Relaxed point defects in Ir2Si2O7 (C2/m)

Each is one defect in a periodic cell, named by the atoms that it adds and removes. Nearby atoms may have rearranged, and its site needn't be the most stable one. Unless it was free, the lattice is the bulk crystal's, which may come from another functional.

O in place of one Ir atom (Ir15O57Si16, charge -4, atomic moments summing to 0.9 μB), loosely relaxed in r2SCAN:
88
Lattice="4.6636 0 9.0401 6.4776 8.4542 0.1973 -6.4776 8.4542 -0.1973" pbc="T T T"
Ir -0.006 14.25 -0.001
Ir 3.252 6.901 0.104
Ir 3.097 9.966 0.107
O -1.829 5.575 0.781
O -4.88 9.802 0.923
O -1.879 11.306 0.947
O -2.497 8.394 1
O 1.394 15.507 1.016
O 4.571 5.61 1.125
O 1.433 7.066 1.118
O 1.22 9.81 1.05
O 0.608 12.702 1.142
O 3.783 8.458 1.267
O 4.271 11.124 1.395
Si -5.314 8.454 1.631
O -0.154 4.124 1.655
O 5.372 10.185 1.733
Si -1.899 4.269 1.802
O 2.531 4.183 1.919
Si 4.128 4.233 1.877
Si 1.051 8.434 1.897
O 2.915 12.887 2.184
O -0.433 8.317 2.392
O 6.179 8.233 2.606
Si -2 8.373 2.555
Si 1.407 12.752 2.585
Si 1.102 4.18 2.652
Si 4.668 8.749 2.653
O -4.527 8.389 3.108
O 1.797 8.56 3.348
O -2.29 9.783 3.339
O 4.743 4.263 3.4
O -2.277 6.986 3.389
O 1.02 11.381 3.382
O 0.966 14.093 3.4
O 1.033 5.585 3.509
O 4.213 7.248 3.53
O 1.008 2.853 3.603
O 4.719 12.688 3.721
O 4.233 9.849 3.824
Ir -0.933 11.17 4.299
Ir 2.364 1.519 4.52
Ir -0.859 5.776 4.474
Ir 5.537 5.809 4.506
Ir 2.369 6.978 4.473
Ir 2.322 10.11 4.528
Ir 2.354 15.299 4.512
Ir 5.579 11.172 4.737
O 0.385 9.872 5.332
O 0.43 7.164 5.445
O -3.451 8.386 5.42
O -0.213 12.685 5.365
O 3.701 2.884 5.492
O 3.665 5.605 5.458
O -0.081 4.265 5.618
O 6.944 7.053 5.585
O 2.811 8.561 5.661
O 6.974 9.791 5.684
O 3.684 11.353 5.674
O 3.836 14.127 5.682
Si 0.116 8.551 6.268
Si 3.561 4.253 6.401
Si 6.603 8.396 6.438
Si 3.325 12.762 6.412
O 1.795 12.989 6.519
O 5.049 8.352 6.63
O -1.387 8.639 6.735
Si 0.514 4.235 7.142
O 2.108 4.228 7.082
Si 3.553 8.454 7.121
Si 6.721 4.196 7.221
Si 10.013 8.537 7.392
O 4.709 4.251 7.539
O 0.846 8.491 7.732
O 3.113 7.084 7.794
O 0.391 11.268 7.784
O 0.06 5.605 7.889
O 3.948 12.702 7.936
O 7.168 8.402 7.976
O 3.399 9.835 7.966
O 9.436 9.867 8.034
O 3.309 15.583 8.013
O 6.665 5.606 8.103
O 6.513 11.317 8.082
Ir 1.435 6.884 8.89
Ir 1.519 9.991 8.907
Ir 4.864 5.711 8.998
Ir 4.64 11.156 9.037

O in place of one Si atom (Ir16O57Si15, charge +2), loosely relaxed in r2SCAN:
88
Lattice="4.6636 0 9.0401 6.4776 8.4542 0.1973 -6.4776 8.4542 -0.1973" pbc="T T T"
Ir -3.417 6.887 -0.057
Ir -3.339 10.015 -0.083
Ir -0.057 5.839 0.012
Ir 0.017 14.195 0.006
Ir 3.257 6.904 0.137
Ir 3.326 10 0.115
O -1.94 5.603 0.921
O -1.868 11.255 0.913
O 1.431 1.757 1.033
O 4.644 5.582 1.148
O 1.373 7.09 1.071
O -2.818 8.447 1.092
O 1.454 9.84 1.063
O 4.74 11.282 1.138
O 1.324 15.177 1.069
O 0.533 4.279 1.172
O 4.06 8.447 1.223
O 0.523 12.633 1.18
O 6.95 8.453 1.465
Si -2.148 4.205 1.745
Si -2.152 12.639 1.748
Si 1.041 8.476 1.867
O -0.517 8.549 2.097
O 2.782 4.138 2.225
O 2.787 12.527 2.217
Si -2.031 8.469 2.548
Si 1.279 4.212 2.654
O 6.313 8.576 2.667
Si 1.285 12.631 2.652
Si 4.637 8.475 2.755
O -1.504 4.24 3.262
O -1.51 12.668 3.264
O -2.276 7.088 3.396
O -4.598 8.428 3.366
O 1.688 8.444 3.382
O -2.348 9.836 3.401
O 0.953 2.844 3.519
O 1.012 5.584 3.482
O 0.929 11.28 3.487
O 1.039 14.009 3.524
O 4.298 7.104 3.555
O 4.221 9.829 3.557
Ir -0.857 5.785 4.41
Ir -0.933 11.109 4.425
Ir 2.383 6.897 4.496
Ir 2.318 10.007 4.51
Ir 2.23 1.528 4.563
Ir 5.604 5.774 4.596
Ir 5.541 11.122 4.613
Ir 2.291 15.352 4.563
O 3.706 2.862 5.548
O 3.755 5.627 5.536
O 0.556 7.038 5.468
O 0.477 9.826 5.471
O 3.671 11.315 5.537
O 3.808 14.079 5.547
O 6.968 7.041 5.685
O 2.875 8.458 5.693
O 6.886 9.804 5.682
O 6.116 4.228 5.786
O 6.144 12.655 5.778
O 9.226 8.45 6.002
Si 0.17 8.424 6.242
Si 3.428 4.253 6.366
O -1.394 8.343 6.411
Si 3.421 12.705 6.361
Si 6.632 8.42 6.537
O 1.882 12.912 6.633
O 1.893 4.267 6.703
O 5.09 8.313 6.813
Si 3.566 8.417 7.19
Si 6.852 4.321 7.254
Si 6.849 12.645 7.267
Si 10.111 8.426 7.397
O 0.673 8.46 7.842
O 0.118 11.365 7.842
O 4.08 4.263 7.884
O 0.008 5.583 7.853
O 4.036 12.619 7.886
O 3.405 1.379 8.001
O 3.16 7.075 8.021
O 3.257 9.785 8.015
O 3.32 15.497 8.016
O 6.494 5.657 8.13
O 7.279 8.46 8.05
O 6.569 11.283 8.123
Ir 4.767 2.7 9.022
Ir 4.67 11.061 9.034

O in place of one Si atom (Ir16O57Si15, charge -2, atomic moments summing to 1.8 μB), loosely relaxed in r2SCAN:
88
Lattice="4.6636 0 9.0401 6.4776 8.4542 0.1973 -6.4776 8.4542 -0.1973" pbc="T T T"
Ir -3.292 6.839 -0.057
Ir -3.377 9.995 -0.068
Ir 0.049 5.823 0.013
Ir -0.002 11.059 0.022
Ir 3.313 9.953 0.127
Ir 3.395 6.891 0.172
O -5.941 8.685 0.441
O 1.188 1.434 0.978
O -1.822 5.603 0.974
O -1.871 11.292 0.972
O 1.511 7.047 1.133
O -2.845 8.435 1.116
O 1.426 9.788 1.089
O 4.617 11.327 1.089
O 1.451 15.204 1.083
O 0.59 4.24 1.177
O 4.789 5.617 1.187
O 4.261 8.448 1.186
O 0.708 12.596 1.157
Si -2.117 4.207 1.789
Si -2.112 12.698 1.755
O -0.534 8.354 1.905
Si 1.047 8.422 1.891
O 2.824 4.409 2.189
Si -1.996 8.412 2.511
O 2.869 12.754 2.483
Si 1.329 4.268 2.653
Si 1.311 12.683 2.687
Si 4.545 8.71 2.845
O 3.47 9.876 3.092
O -1.304 4.128 3.215
O 5.909 9.376 3.34
O -2.286 7.066 3.391
O -2.191 9.77 3.405
O 1.212 2.896 3.529
O 4.976 4.226 3.478
O 0.975 5.607 3.501
O 1.367 8.436 3.514
O 0.945 11.31 3.487
O 0.933 14.048 3.497
O 4.26 7.237 3.574
O 8.233 8.43 3.739
Ir -0.914 5.734 4.428
Ir 2.311 6.937 4.515
Ir -0.892 11.138 4.464
Ir 2.4 1.472 4.569
Ir 5.547 5.834 4.605
Ir 2.187 10.005 4.55
Ir 5.837 11.01 4.569
Ir 2.27 15.345 4.551
O 3.676 5.653 5.516
O 0.499 7.037 5.517
O 3.786 11.161 5.451
O 3.727 13.948 5.509
O 3.773 2.872 5.579
O 0.397 9.888 5.642
O 6.93 7.06 5.699
O 2.861 8.469 5.723
O 6.059 4.287 5.836
O 7.1 9.845 5.764
O 5.913 12.613 5.889
O 9.255 8.381 6.017
Si 3.392 4.267 6.34
Si 0.149 8.428 6.308
Si 3.488 12.529 6.308
O 1.816 4.116 6.448
O -1.412 8.359 6.421
Si 6.696 8.452 6.535
O 1.897 12.595 6.514
O 5.141 8.568 6.746
Si 3.625 8.485 7.186
Si 6.84 12.573 7.25
Si 6.907 4.261 7.258
Si 10.113 8.417 7.438
O 0.757 8.399 7.827
O 3.303 1.401 7.929
O 3.934 4.347 7.884
O 0.153 5.496 7.878
O 0.065 11.377 7.911
O 3.971 12.564 7.89
O 3.367 7.122 8.026
O 3.272 9.82 8.04
O 3.388 15.464 8.013
O 6.648 5.62 8.136
O 7.292 8.387 8.068
O 6.56 11.223 8.126
Ir 4.668 2.738 9.003
Ir 4.805 14.156 9.042

O in place of one Si atom (Ir16O57Si15, charge -4), loosely relaxed in r2SCAN:
88
Lattice="4.6636 0 9.0401 6.4776 8.4542 0.1973 -6.4776 8.4542 -0.1973" pbc="T T T"
Ir -3.341 6.796 -0.098
Ir -3.234 9.948 -0.085
Ir -0.014 5.903 0.049
Ir 0.011 11.04 0.051
Ir 0.254 2.807 0.158
Ir 3.338 6.918 0.198
Ir 3.289 9.933 0.157
O 1.369 1.306 0.916
O -1.893 5.58 0.956
O -2.676 8.349 0.976
O -1.845 11.258 0.992
O 1.345 15.311 1.019
O 4.726 11.266 1.123
O 4.72 5.612 1.203
O 1.431 7.11 1.181
O 4.275 8.444 1.21
O 1.356 9.81 1.188
O 0.615 12.607 1.18
O 0.361 4.46 1.386
Si -2.077 4.163 1.785
Si -2.145 12.671 1.751
O 2.756 4.307 2.005
Si 0.924 8.45 1.97
O -0.634 8.375 2.125
O 2.852 12.629 2.337
Si -2.218 8.381 2.57
Si 1.333 4.303 2.683
Si 1.316 12.654 2.661
Si 4.548 8.705 2.865
O -4.268 8.43 3.072
O 3.499 9.877 3.175
O 5.947 9.338 3.298
O -2.248 6.966 3.423
O -2.179 9.809 3.426
O 1.224 2.902 3.505
O 4.836 4.221 3.512
O 0.915 11.307 3.493
O 5.049 12.56 3.5
O 0.932 13.999 3.47
O 1.074 5.592 3.604
O 4.258 7.226 3.599
O 1.388 8.431 3.557
Ir 2.461 1.491 4.537
Ir -0.874 5.693 4.471
Ir -0.924 11.151 4.49
Ir 2.324 15.286 4.464
Ir 5.549 5.816 4.615
Ir 2.335 6.944 4.57
Ir 2.159 10.021 4.574
Ir 5.864 10.979 4.552
O 0.499 7.045 5.54
O 3.764 11.147 5.489
O 3.7 5.649 5.582
O 6.934 7.068 5.624
O 3.825 13.918 5.602
O 3.783 2.893 5.667
O 2.891 8.51 5.709
O 7.124 9.806 5.707
O 0.336 9.902 5.668
O 6.044 4.286 5.896
O 9.295 8.321 5.884
O 6.035 12.55 5.876
Si 0.087 8.431 6.324
Si 3.474 12.51 6.336
O -1.469 8.26 6.413
Si 3.451 4.271 6.454
Si 6.713 8.434 6.489
O 1.889 12.718 6.468
O 1.882 4.172 6.651
O 5.159 8.57 6.694
Si 3.656 8.468 7.156
Si 6.925 4.333 7.299
Si 6.852 12.546 7.291
Si 10.011 8.384 7.37
O 3.004 1.325 7.734
O 0.818 8.404 7.78
O 0.056 5.464 7.879
O 3.366 7.091 7.93
O 3.926 12.492 7.905
O 4.065 4.312 7.973
O 3.346 9.79 8.039
O 3.298 15.451 7.995
O 7.229 8.387 8.065
O 6.562 11.187 8.15
O 0.268 11.496 8.071
O 6.61 5.693 8.151
O 5.177 0.879 8.858
Ir 4.721 14.16 9.04

O in place of one Si atom (Ir16O57Si15, charge -6, atomic moments summing to 3.7 μB), loosely relaxed in r2SCAN:
88
Lattice="4.6636 0 9.0401 6.4776 8.4542 0.1973 -6.4776 8.4542 -0.1973" pbc="T T T"
Ir -3.862 7.139 -0.117
Ir -3.654 9.919 0.041
Ir -0.097 14.189 0.006
O 1.109 1.456 1.034
O 1.458 7.104 0.978
O 1.363 9.841 0.951
O 0.811 4.182 1.123
O -1.527 5.628 1.054
O 4.541 5.621 1.11
O 3.788 8.55 1.06
O -1.727 11.36 1.092
O 4.573 11.354 1.091
O -3.02 8.419 1.199
O 0.581 12.688 1.181
O 1.118 15.268 1.175
Si -2.101 4.298 1.703
Si 1.017 8.468 1.754
Si -2.067 12.746 1.84
O 5.801 8.317 1.903
O -0.566 8.404 1.898
O 2.818 12.894 2.152
Si -2.055 8.424 2.482
O 2.924 4.209 2.584
Si 1.321 12.771 2.65
Si 1.352 4.186 2.658
O 3.773 7.084 3.158
Si 4.866 8.286 3.176
O 1.53 8.502 3.313
O -1.252 12.867 3.27
O 0.927 5.587 3.386
O -2.233 7.071 3.383
O -2.217 9.797 3.353
O 1.06 11.354 3.433
O 1.01 2.821 3.474
O 4.284 9.83 3.482
O 4.896 12.59 3.459
O 1.172 14.027 3.707
O 8.204 8.424 3.773
Ir -0.925 5.72 4.359
Ir 2.273 6.943 4.419
Ir 2.421 9.972 4.418
Ir -0.879 11.155 4.361
Ir 2.379 1.532 4.541
O 5.721 7.942 4.55
Ir 5.626 11.067 4.572
Ir 2.449 15.405 4.654
Ir 5.863 5.917 4.851
O 0.298 7.058 5.354
O 3.23 8.422 5.418
O 0.516 9.806 5.378
O 3.732 3.01 5.485
O -0.267 4.207 5.517
O 3.772 5.748 5.48
O -3.22 8.52 5.487
O 3.788 11.179 5.524
O 3.781 13.931 5.593
O 7.011 9.9 5.682
O 6.008 4.164 5.838
O 7.185 6.939 6.013
Si 0.338 8.419 6.224
Si 6.451 8.447 6.222
Si 3.453 4.391 6.324
Si 3.393 12.54 6.328
O 1.817 12.447 6.397
O 1.899 4.425 6.683
O 5.07 8.756 6.939
Si -2.676 8.519 7.029
O -1.078 8.571 6.963
Si 0.382 12.574 7.041
O 1.633 8.167 7.18
Si 3.457 8.44 7.188
Si 6.841 12.757 7.223
O 4.068 4.33 7.828
O -0.129 5.663 7.775
O 7.352 8.502 7.802
O -0.029 11.228 7.835
O 3.337 1.451 7.94
O 3.836 12.585 7.88
O 3.389 15.578 7.95
O 3.598 7.035 7.981
O 6.502 11.406 8.023
O 6.715 5.472 8.092
O 3.186 9.818 8.096
Ir 4.63 2.707 9.036
Ir 4.836 5.785 9.002
Ir 7.974 7 9.034
Ir 7.909 10.032 9.002
Ir 4.609 11.108 9.025

O in place of one Si atom (Ir16O57Si15, charge +1, atomic moments summing to 0.9 μB), loosely relaxed in r2SCAN:
88
Lattice="4.6636 0 9.0401 6.4776 8.4542 0.1973 -6.4776 8.4542 -0.1973" pbc="T T T"
Ir -3.416 6.888 -0.057
Ir -3.345 10.013 -0.079
Ir -0.057 5.842 0.015
Ir 0.02 14.195 0.007
Ir 3.258 6.904 0.128
Ir 3.322 10 0.108
O -1.942 5.603 0.923
O -1.869 11.256 0.918
O 1.421 1.753 1.036
O 4.647 5.58 1.147
O 1.376 7.095 1.064
O -2.817 8.447 1.093
O 1.454 9.834 1.057
O 4.735 11.285 1.139
O 1.329 15.174 1.066
O 0.526 4.281 1.174
O 4.052 8.446 1.213
O 0.518 12.628 1.179
O 6.933 8.456 1.462
Si -2.151 4.205 1.749
Si -2.153 12.641 1.752
Si 1.037 8.475 1.864
O -0.522 8.549 2.083
O 2.776 4.151 2.206
O 2.781 12.526 2.199
Si -2.033 8.471 2.554
Si 1.277 4.217 2.656
Si 4.621 8.474 2.747
O 6.286 8.567 2.658
Si 1.282 12.629 2.655
O -4.626 8.427 3.329
O -2.257 7.092 3.402
O 1.678 8.444 3.378
O -2.333 9.836 3.407
O 0.946 2.853 3.498
O 4.955 4.216 3.467
O 1.017 5.599 3.464
O 4.288 7.104 3.547
O 4.213 9.829 3.549
O 0.934 11.266 3.47
O 4.957 12.693 3.465
O 1.032 14.004 3.502
Ir -0.857 5.781 4.414
Ir -0.929 11.114 4.431
Ir 2.383 6.9 4.497
Ir 2.318 10.002 4.51
Ir 2.248 1.524 4.557
Ir 5.61 5.782 4.596
Ir 5.547 11.116 4.61
Ir 2.314 15.362 4.558
O 3.755 5.646 5.549
O 0.557 7.039 5.474
O 0.479 9.825 5.476
O 3.721 2.883 5.575
O 3.675 11.293 5.552
O 3.815 14.053 5.577
O 6.963 7.047 5.684
O 2.881 8.458 5.696
O 6.883 9.806 5.68
O 6.138 4.236 5.78
O 6.16 12.647 5.774
O 9.244 8.454 5.995
Si 0.172 8.424 6.245
Si 3.432 4.269 6.371
O -1.388 8.344 6.429
Si 3.428 12.684 6.368
Si 6.631 8.422 6.521
O 1.898 4.281 6.72
O 1.891 12.87 6.668
O 5.092 8.327 6.832
Si 3.566 8.421 7.194
Si 6.853 4.315 7.256
Si 6.851 12.644 7.263
Si 10.108 8.427 7.392
O 0.678 8.458 7.842
O 0.106 11.36 7.844
O 4.079 4.275 7.89
O 0.008 5.581 7.853
O 4.044 12.608 7.895
O 3.404 1.376 8.003
O 3.164 7.081 8.027
O 7.287 8.458 8.036
O 3.251 9.785 8.021
O 3.322 15.499 8.017
O 6.498 5.649 8.133
O 6.569 11.286 8.124
Ir 4.762 2.704 9.025
Ir 4.67 11.058 9.039

O in place of one Si atom (Ir16O57Si15, charge -1, atomic moments summing to 0.9 μB), loosely relaxed in r2SCAN:
88
Lattice="4.6636 0 9.0401 6.4776 8.4542 0.1973 -6.4776 8.4542 -0.1973" pbc="T T T"
Ir -3.323 6.857 -0.093
Ir -3.291 10.017 -0.088
Ir 0.024 5.81 0.013
Ir 0.012 11.072 0.023
Ir 3.322 9.952 0.116
Ir 3.365 6.886 0.166
O 1.233 1.456 0.85
O -1.849 5.587 0.958
O -1.857 11.288 0.974
O 1.367 15.29 0.951
O 1.479 7.052 1.117
O -2.826 8.433 1.086
O 1.43 9.79 1.067
O 4.63 11.309 1.087
O 0.687 12.631 1.148
O 0.574 4.21 1.158
O 4.762 5.611 1.174
O 4.29 8.446 1.173
O 0.851 0.279 1.378
Si -2.123 4.192 1.782
Si -2.124 12.695 1.754
O -0.542 8.396 1.903
Si 1.037 8.431 1.876
O 2.807 4.356 2.18
Si -2.003 8.416 2.505
O 2.854 12.737 2.453
Si 1.309 4.244 2.643
Si 1.3 12.687 2.682
Si 4.499 8.696 2.848
O 3.439 9.878 3.075
O -1.32 4.118 3.214
O -2.281 7.05 3.362
O 5.857 9.32 3.419
O -2.209 9.785 3.385
O 1.183 2.869 3.53
O 4.968 4.24 3.471
O 0.971 5.591 3.49
O 4.213 7.209 3.545
O 1.362 8.43 3.498
O 0.923 11.314 3.477
O 0.945 14.067 3.491
O 1.838 16.881 3.542
Ir -0.918 5.726 4.415
Ir 2.296 6.936 4.5
Ir 2.161 9.998 4.536
Ir -0.915 11.15 4.451
Ir 2.296 15.342 4.549
Ir 2.41 1.48 4.569
Ir 5.542 5.845 4.593
Ir 5.814 10.997 4.58
O 3.677 5.664 5.511
O 0.454 7.053 5.5
O -3.445 8.381 5.504
O 3.769 11.157 5.454
O 3.734 13.952 5.505
O 3.758 2.88 5.578
O 0.329 9.864 5.613
O 6.931 7.079 5.685
O 2.91 8.468 5.681
O 6.051 4.297 5.824
O 7.096 9.835 5.769
O 5.896 12.608 5.881
Si 3.381 4.279 6.33
Si 0.142 8.426 6.321
Si 3.485 12.533 6.301
O 1.805 4.147 6.432
Si 6.664 8.451 6.529
O 1.895 12.623 6.507
O -1.317 8.32 6.862
O 5.137 8.552 6.866
Si 6.901 4.279 7.243
Si 3.589 8.468 7.184
Si 6.831 12.582 7.236
Si 10.089 8.392 7.431
O 0.117 5.52 7.841
O 0.928 8.435 7.781
O 3.3 1.385 7.926
O 3.912 4.337 7.884
O 0.079 11.379 7.883
O 3.957 12.562 7.895
O 3.32 7.105 8.033
O 7.395 8.39 8.001
O 3.259 9.826 8.038
O 3.315 15.426 7.979
O 6.624 5.628 8.131
O 6.568 11.239 8.127
Ir 4.652 2.718 8.945
Ir 4.76 14.166 8.997

O in place of one Si atom (Ir16O57Si15, charge -3, atomic moments summing to 0.9 μB), loosely relaxed in r2SCAN:
88
Lattice="4.6636 0 9.0401 6.4776 8.4542 0.1973 -6.4776 8.4542 -0.1973" pbc="T T T"
Ir -3.373 6.814 -0.088
Ir -3.212 9.959 -0.087
Ir -0.032 5.906 0.047
Ir 0.022 11.045 0.048
Ir 3.299 9.935 0.149
Ir 0.269 2.804 0.164
Ir 3.328 6.911 0.203
O 1.398 1.317 0.932
O -1.926 5.576 0.931
O -2.692 8.349 0.988
O -1.838 11.257 0.989
O 1.345 15.325 0.965
O 4.732 11.262 1.12
O 4.734 5.61 1.217
O 1.423 7.123 1.173
O 4.268 8.441 1.206
O 1.36 9.822 1.179
O 0.615 12.613 1.173
O 0.353 4.463 1.374
Si -2.085 4.153 1.781
Si -2.151 12.666 1.757
O 2.75 4.308 1.99
Si 0.926 8.464 1.967
O -0.637 8.405 2.111
O 2.84 12.626 2.315
Si -2.209 8.387 2.582
Si 1.33 4.301 2.677
Si 1.311 12.64 2.668
Si 4.541 8.71 2.864
O -4.276 8.423 3.074
O 3.494 9.886 3.179
O 5.943 9.343 3.286
O -2.238 6.963 3.413
O -2.194 9.811 3.437
O 0.931 14.024 3.416
O 1.217 2.9 3.505
O 4.828 4.216 3.517
O 0.905 11.312 3.507
O 5.042 12.564 3.494
O 1.078 5.595 3.594
O 4.26 7.228 3.595
O 1.389 8.433 3.554
Ir 2.443 1.481 4.543
Ir -0.867 5.694 4.464
Ir 5.856 10.975 4.548
Ir -0.938 11.148 4.497
Ir 2.332 15.282 4.46
Ir 5.555 5.819 4.606
Ir 2.346 6.946 4.562
Ir 2.155 10.021 4.577
O 0.511 7.036 5.534
O 3.758 11.154 5.51
O 3.723 5.661 5.591
O 6.947 7.056 5.614
O 3.833 13.927 5.601
O 3.767 2.893 5.67
O 2.893 8.514 5.705
O 7.097 9.791 5.713
O 0.328 9.895 5.673
O 2.835 16.765 5.684
O 6.052 4.284 5.888
O 6.045 12.551 5.869
Si 0.093 8.418 6.312
Si 3.473 12.528 6.34
Si 3.461 4.277 6.453
O -1.454 8.219 6.455
Si 6.703 8.411 6.492
O 1.894 12.74 6.496
O 1.893 4.218 6.671
O 5.148 8.469 6.734
Si 3.634 8.456 7.161
Si 6.918 4.339 7.301
Si 6.86 12.549 7.28
Si 10.012 8.363 7.369
O 3.028 1.302 7.75
O 0.856 8.396 7.771
O 0.047 5.479 7.868
O 3.939 12.531 7.923
O 4.085 4.304 7.971
O 3.272 7.091 7.953
O 3.364 9.79 8.039
O 3.301 15.425 8.006
O 7.249 8.384 8.059
O 6.57 11.201 8.15
O 0.279 11.499 8.076
O 6.586 5.697 8.156
O 5.219 0.869 8.879
Ir 4.727 14.169 9.04

Ir in place of one O atom (Ir17O55Si16, charge +1), loosely relaxed in r2SCAN:
88
Lattice="4.6636 0 9.0401 6.4776 8.4542 0.1973 -6.4776 8.4542 -0.1973" pbc="T T T"
Ir -3.305 10.061 -0.048
Ir 3.12 10.013 0.116
O -1.781 5.662 0.886
O -1.952 11.332 0.922
O 1.252 9.769 1.037
O 1.505 15.431 1.043
O 0.613 4.305 1.101
O 4.685 5.616 1.086
O 1.482 7.02 1.06
O -2.613 8.473 1.059
O 4.46 11.429 1.074
O 0.667 12.66 1.119
O 3.824 8.487 1.258
Ir 1.317 1.833 1.567
Si -2.175 12.736 1.73
Si -2.191 4.345 1.755
Si 1.056 8.385 1.865
Si 1.01 16.626 2.033
O -0.45 8.107 2.215
O 2.789 4.437 2.358
O 5.951 7.862 2.408
O 2.804 12.965 2.421
Si 1.243 4.411 2.619
Si -1.958 8.338 2.57
Si 1.261 12.746 2.652
Si 4.486 8.344 2.759
O -1.403 4.214 3.205
O -1.444 12.661 3.196
O 1.016 2.885 3.373
O -2.385 7.005 3.423
O 1.699 8.506 3.372
O -2.173 9.73 3.387
O 1.043 11.333 3.429
O 0.853 5.685 3.504
O 4.339 9.766 3.55
O 0.854 14.097 3.491
O 4.016 7.024 3.595
O 8.061 8.303 3.776
Ir -0.816 11.117 4.361
Ir 2.421 1.472 4.522
Ir -0.98 5.769 4.466
Ir 2.208 6.925 4.547
Ir 2.41 10.029 4.482
Ir 5.479 5.769 4.617
Ir 5.649 11.106 4.584
Ir 2.263 15.255 4.638
O 0.568 9.899 5.441
O 3.752 2.821 5.464
O -0.172 4.216 5.527
O 3.531 5.553 5.461
O 0.333 7.143 5.5
O 3.808 11.26 5.546
O -0.188 12.695 5.47
O 3.648 13.966 5.608
O 6.89 7.026 5.745
O 2.832 8.465 5.688
O 7.059 9.852 5.657
O 9.35 8.41 5.947
Si 3.379 4.183 6.298
Si 0.159 8.557 6.288
Si 3.377 12.583 6.406
Si 6.661 8.469 6.467
O 5.108 8.613 6.603
O -1.365 8.786 6.623
O 1.875 12.408 6.836
O 1.95 3.993 6.932
Si 3.633 8.511 7.123
Si 6.792 4.18 7.245
Si 6.864 12.62 7.281
Si 10.095 8.539 7.418
O 4.323 4.33 7.625
O 0.83 8.508 7.802
O 0.139 5.572 7.87
O 3.376 7.12 7.927
O -0.1 11.268 7.881
O 4.138 12.672 7.856
O 3.167 1.449 8.011
O 7.211 8.439 8.023
O 3.314 9.847 7.965
O 3.403 15.597 8.016
O 6.626 5.582 8.072
O 6.437 11.25 8.078
Ir 4.752 5.848 8.94
Ir 1.512 6.922 8.898
Ir 4.479 2.746 9.024
Ir 4.617 11.108 9.037
Ir 4.755 14.224 9.003
Ir 7.978 6.906 9.118

Ir in place of one O atom (Ir17O55Si16, charge -1), loosely relaxed in r2SCAN:
88
Lattice="4.6636 0 9.0401 6.4776 8.4542 0.1973 -6.4776 8.4542 -0.1973" pbc="T T T"
Ir -0.018 11.098 0.013
Ir 0.079 14.222 0.012
Ir 3.307 6.929 0.1
Ir -0.105 2.742 0.153
Ir 3.151 10.025 0.186
O -1.783 5.676 0.843
O -1.914 11.331 0.912
O -2.527 8.443 1.009
O 1.482 15.495 1.023
O 0.605 4.409 1.076
O 4.658 5.618 1.124
O 1.5 7.01 1.064
O 1.268 9.784 1.092
O 4.515 11.405 1.22
O 0.549 12.642 1.188
O 3.739 8.483 1.353
Si -2.196 12.714 1.74
Ir 1.657 1.96 1.817
Si -2.191 4.383 1.769
Si 1.084 8.374 1.882
Si 1.059 16.766 1.973
O -0.415 8.003 2.168
O 2.743 13.028 2.167
O 2.742 4.383 2.343
O 5.976 8.055 2.336
Si -1.915 8.294 2.535
Si 1.177 4.502 2.612
Si 1.276 12.746 2.645
Si 4.516 8.41 2.802
O -1.48 12.668 3.211
O 0.648 3.134 3.286
O -2.014 9.693 3.338
O -2.367 7.006 3.443
O 1.658 8.518 3.415
O 0.843 5.8 3.485
O 1.111 11.354 3.464
O 4.792 12.759 3.539
O 0.882 14.098 3.471
O 4.083 7.071 3.622
O 4.291 9.815 3.601
O 8.081 8.216 3.734
Ir 2.5 1.42 4.23
Ir -0.792 11.128 4.346
Ir -0.986 5.805 4.512
Ir 2.393 10.031 4.538
Ir 5.508 5.776 4.625
Ir 2.244 6.953 4.567
Ir 5.553 11.184 4.629
Ir 2.249 15.235 4.672
O 3.756 2.802 5.379
O 3.566 5.544 5.459
O 0.37 7.14 5.522
O 0.52 9.891 5.474
O 7.088 9.891 5.479
O -0.144 12.69 5.454
O -0.173 4.251 5.577
O 6.899 7.001 5.74
O 2.915 8.48 5.704
O 3.705 11.249 5.65
O 3.655 13.984 5.706
Si 3.441 4.145 6.266
O 8.886 8.361 6.294
Si 0.05 8.544 6.282
O -1.543 8.668 6.34
Si 6.895 8.522 6.429
O 5.273 8.595 6.546
Si 3.318 12.595 6.479
O 1.814 12.47 6.91
O 2.019 4.026 6.956
Si 3.806 8.502 7.089
Si 6.701 4.175 7.282
Si 6.918 12.628 7.298
O 4.474 4.282 7.549
Si 10.015 8.523 7.477
O 0.627 8.498 7.825
O 0.14 5.56 7.904
O 3.39 7.124 7.854
O 4.104 12.662 7.914
O 3.461 9.799 7.971
O -0.064 11.249 7.96
O 3.251 1.427 8.144
O 6.614 5.619 8.062
O 7.106 8.481 8.129
O 6.499 11.267 8.108
O 3.458 15.604 8.123
Ir 4.741 5.866 8.895
Ir 1.487 6.94 8.863
Ir 1.422 10.023 8.94
